Relaxed structures from a DFT study of these cases:
- Pd (Fm-3m)
- pseudomorphic Pd on bare TaC(100)

They can include metastable forms and reference structures, such as a clean host or a free molecule. Learned potentials proposed many of the starting structures, and made any amorphous part.

Whole layers (C8PdTa8), relaxed in r2SCAN+rVV10 with the first 4 atoms held:
17
Lattice="2.6203 -1.7468 0 1.7468 2.6203 0 0 0 37.6" pbc="T T F"
Ta 0 0 2
C 2.184 0.437 2
C 0 0 4.227
Ta 2.184 0.437 4.227
C 2.184 0.437 6.45
Ta 0 0 6.467
C 0 0 8.672
Ta 2.184 0.437 8.692
Ta 0 0 10.895
C 2.184 0.437 10.921
C 0 0 13.127
Ta 2.184 0.437 13.154
Ta 0 0 15.349
C 2.184 0.437 15.406
C 0 0 17.603
Ta 2.184 0.437 17.63
Pd 2.184 0.437 20.108

Whole layers (C8PdTa8), relaxed in r2SCAN+rVV10 with the first 4 atoms held:
17
Lattice="2.6203 -1.7468 0 1.7468 2.6203 0 0 0 37.6" pbc="T T F"
Ta 0 0 2
C 2.184 0.437 2
C 0 0 4.227
Ta 2.184 0.437 4.227
Ta 2.62 -1.747 6.463
C 2.183 0.437 6.45
C 2.619 -1.746 8.664
Ta 2.183 0.437 8.695
Ta 2.619 -1.746 10.884
C 2.182 0.438 10.918
C 2.619 -1.746 13.127
Ta 2.182 0.438 13.129
Ta 2.619 -1.746 15.317
C 2.182 0.438 15.388
Ta 2.182 0.437 17.513
C 2.619 -1.746 17.561
Pd 0.002 -0.002 19.549

Whole layers (C8PdTa8), relaxed in PBEsol with the first 4 atoms held:
17
Lattice="2.6203 -1.7468 0 1.7468 2.6203 0 0 0 37.6" pbc="T T F"
Ta 0 0 2
C 2.184 0.437 2
C 0 0 4.227
Ta 2.184 0.437 4.227
Ta 0 0 6.444
C 2.184 0.437 6.437
C 0 0 8.641
Ta 2.184 0.437 8.668
Ta 0 0 10.854
C 2.184 0.437 10.88
C 0 0 13.083
Ta 2.184 0.437 13.08
Ta 0 0 15.264
C 2.184 0.437 15.329
C 0 0 17.488
Ta 2.184 0.437 17.45
Pd 0 0 19.454

Whole layers (C8PdTa8), relaxed in rev-vdW-DF2 with the first 4 atoms held:
17
Lattice="2.6203 -1.7468 0 1.7468 2.6203 0 0 0 37.6" pbc="T T F"
Ta 0 0 2
C 2.184 0.437 2
C 0 0 4.227
Ta 2.184 0.437 4.227
Ta 0 0 6.466
C 2.184 0.437 6.458
C 0 0 8.677
Ta 2.184 0.437 8.707
Ta 0 0 10.904
C 2.184 0.437 10.936
C 0 0 13.152
Ta 2.184 0.437 13.154
Ta 0 0 15.35
C 2.184 0.437 15.417
C 0 0 17.601
Ta 2.184 0.437 17.552
Pd 0 0 19.6

Whole layers (C8PdTa8), relaxed in RPBE with the first 4 atoms held:
17
Lattice="2.6203 -1.7468 0 1.7468 2.6203 0 0 0 37.6" pbc="T T F"
Ta 0 0 2
C 2.184 0.437 2
C 0 0 4.227
Ta 2.184 0.437 4.227
Ta 0 0 6.496
C 2.184 0.437 6.486
C 0 0 8.725
Ta 2.184 0.437 8.761
Ta 0 0 10.97
C 2.184 0.437 11.014
C 0 0 13.248
Ta 2.184 0.437 13.255
Ta 0 0 15.469
C 2.184 0.437 15.535
Ta 2.184 0.437 17.683
C 0 0 17.763
Pd 0 0 19.786

Whole layers (C8Pd2Ta8), relaxed in r2SCAN+rVV10 with the first 4 atoms held:
18
Lattice="2.6203 -1.7468 0 1.7468 2.6203 0 0 0 37.6" pbc="T T F"
Ta 0 0 2
C 2.184 0.437 2
C 0 0 4.227
Ta 2.184 0.437 4.227
Ta 0 0 6.439
C 2.184 0.437 6.451
C 0 0 8.655
Ta 2.184 0.437 8.686
Ta 0 0 10.898
C 2.184 0.437 10.887
C 0 0 13.118
Ta 2.184 0.437 13.086
Ta 0 0 15.305
C 2.184 0.437 15.374
C 0 0 17.477
Ta 2.184 0.437 17.559
Pd 0 0 19.484
Pd 2.184 0.437 21.087

Whole layers (C8Pd2Ta8), relaxed in r2SCAN+rVV10 with the first 4 atoms held:
18
Lattice="2.6203 -1.7468 0 1.7468 2.6203 0 0 0 37.6" pbc="T T F"
Ta 0 0 2
C 2.184 0.437 2
C 0 0 4.227
Ta 2.184 0.437 4.227
Ta 2.62 -1.746 6.466
C 2.183 0.437 6.451
C 2.619 -1.746 8.663
Ta 2.182 0.438 8.703
Ta 2.618 -1.745 10.877
C 2.181 0.438 10.926
C 2.617 -1.745 13.136
Ta 2.18 0.439 13.144
Ta 2.616 -1.744 15.347
C 2.18 0.439 15.356
Ta 2.179 0.44 17.488
C 2.616 -1.744 17.712
Pd 3.487 -0.432 19.619
Pd 1.303 -0.869 21.207

Whole layers (C8Pd2Ta8), relaxed in PBEsol with the first 4 atoms held:
18
Lattice="2.6203 -1.7468 0 1.7468 2.6203 0 0 0 37.6" pbc="T T F"
Ta 0 0 2
C 2.184 0.437 2
C 0 0 4.227
Ta 2.184 0.437 4.227
Ta 0 0 6.428
C 2.184 0.437 6.439
C 0 0 8.635
Ta 2.184 0.437 8.663
Ta 0 0 10.866
C 2.184 0.437 10.858
C 0 0 13.078
Ta 2.184 0.437 13.053
Ta 0 0 15.258
C 2.184 0.437 15.32
C 0 0 17.428
Ta 2.184 0.437 17.488
Pd 0 0 19.411
Pd 2.184 0.437 20.987

Whole layers (C8Pd2Ta8), relaxed in rev-vdW-DF2 with the first 4 atoms held:
18
Lattice="2.6203 -1.7468 0 1.7468 2.6203 0 0 0 37.6" pbc="T T F"
Ta 0 0 2
C 2.184 0.437 2
C 0 0 4.227
Ta 2.184 0.437 4.227
Ta 0 0 6.449
C 2.184 0.437 6.457
C 0 0 8.67
Ta 2.184 0.437 8.697
Ta 0 0 10.916
C 2.184 0.437 10.911
C 0 0 13.144
Ta 2.184 0.437 13.122
Ta 0 0 15.339
C 2.184 0.437 15.407
C 0 0 17.53
Ta 2.184 0.437 17.59
Pd 0 0 19.543
Pd 2.184 0.437 21.181

Whole layers (C8Pd2Ta8), relaxed in RPBE with the first 4 atoms held:
18
Lattice="2.6203 -1.7468 0 1.7468 2.6203 0 0 0 37.6" pbc="T T F"
Ta 0 0 2
C 2.184 0.437 2
C 0 0 4.227
Ta 2.184 0.437 4.227
Ta 0 0 6.486
C 2.184 0.437 6.483
C 0 0 8.724
Ta 2.184 0.437 8.751
Ta 0 0 10.983
C 2.184 0.437 10.994
C 0 0 13.24
Ta 2.184 0.437 13.232
Ta 0 0 15.462
C 2.184 0.437 15.529
C 0 0 17.7
Ta 2.184 0.437 17.716
Pd 0 0 19.739
Pd 2.184 0.437 21.466

Whole layers (C8Pd3Ta8, net moment 0.6 μB), relaxed in r2SCAN+rVV10 with the first 4 atoms held:
19
Lattice="2.6203 -1.7468 0 1.7468 2.6203 0 0 0 37.6" pbc="T T F"
Ta 0 0 2
C 2.184 0.437 2
C 0 0 4.227
Ta 2.184 0.437 4.227
C 2.184 0.437 6.449
Ta 0 0 6.451
C 0 0 8.661
Ta 2.184 0.437 8.687
Ta 0 0 10.893
C 2.184 0.437 10.901
C 0 0 13.118
Ta 2.184 0.437 13.107
Ta 0 0 15.309
C 2.184 0.437 15.382
C 0 0 17.506
Ta 2.184 0.437 17.537
Pd 0.001 0.001 19.523
Pd 2.184 0.437 21.1
Pd 0.001 0.001 22.498

Whole layers (C8Pd3Ta8), relaxed in PBEsol with the first 4 atoms held:
19
Lattice="2.6203 -1.7468 0 1.7468 2.6203 0 0 0 37.6" pbc="T T F"
Ta 0 0 2
C 2.184 0.437 2
C 0 0 4.227
Ta 2.184 0.437 4.227
C 2.182 0.437 6.437
Ta 4.366 0.873 6.434
C 4.365 0.874 8.638
Ta 2.181 0.437 8.663
C 2.18 0.437 10.866
Ta 4.364 0.874 10.861
Ta 2.179 0.437 13.063
C 4.362 0.874 13.077
C 2.178 0.437 15.324
Ta 4.361 0.874 15.259
C 4.36 0.874 17.445
Ta 2.176 0.437 17.471
Pd 4.355 0.874 19.439
Pd 2.171 0.437 20.987
Pd 4.353 0.874 22.37

Whole layers (C8Pd3Ta8), relaxed in rev-vdW-DF2 with the first 4 atoms held:
19
Lattice="2.6203 -1.7468 0 1.7468 2.6203 0 0 0 37.6" pbc="T T F"
Ta 0 0 2
C 2.184 0.437 2
C 0 0 4.227
Ta 2.184 0.437 4.227
Ta 0 0 6.456
C 2.183 0.437 6.457
C 0 0 8.673
Ta 2.183 0.437 8.7
Ta 0 0 10.912
C 2.183 0.437 10.919
C 2.62 -1.747 13.144
Ta 2.183 0.437 13.133
Ta 0 0 15.342
C 2.183 0.437 15.412
C 4.366 0.873 17.546
Ta 2.183 0.437 17.577
Pd 4.366 0.874 19.569
Pd 2.182 0.437 21.169
Pd 4.365 0.874 22.62

Whole layers (C8Pd3Ta8), relaxed in RPBE with the first 4 atoms held:
19
Lattice="2.6203 -1.7468 0 1.7468 2.6203 0 0 0 37.6" pbc="T T F"
Ta 0 0 2
C 2.184 0.437 2
C 0 0 4.227
Ta 2.184 0.437 4.227
Ta 0 0 6.488
C 2.184 0.437 6.483
C 0 0 8.724
Ta 2.183 0.437 8.752
Ta 0 0 10.98
C 2.183 0.437 10.999
Ta 2.184 0.436 13.237
C 1.747 2.62 13.239
Ta 0 0 15.463
C 2.184 0.436 15.533
Ta 2.184 0.436 17.709
C 1.747 2.619 17.708
Pd 1.747 2.619 19.758
Pd 2.183 0.435 21.457
Pd 1.747 2.619 23
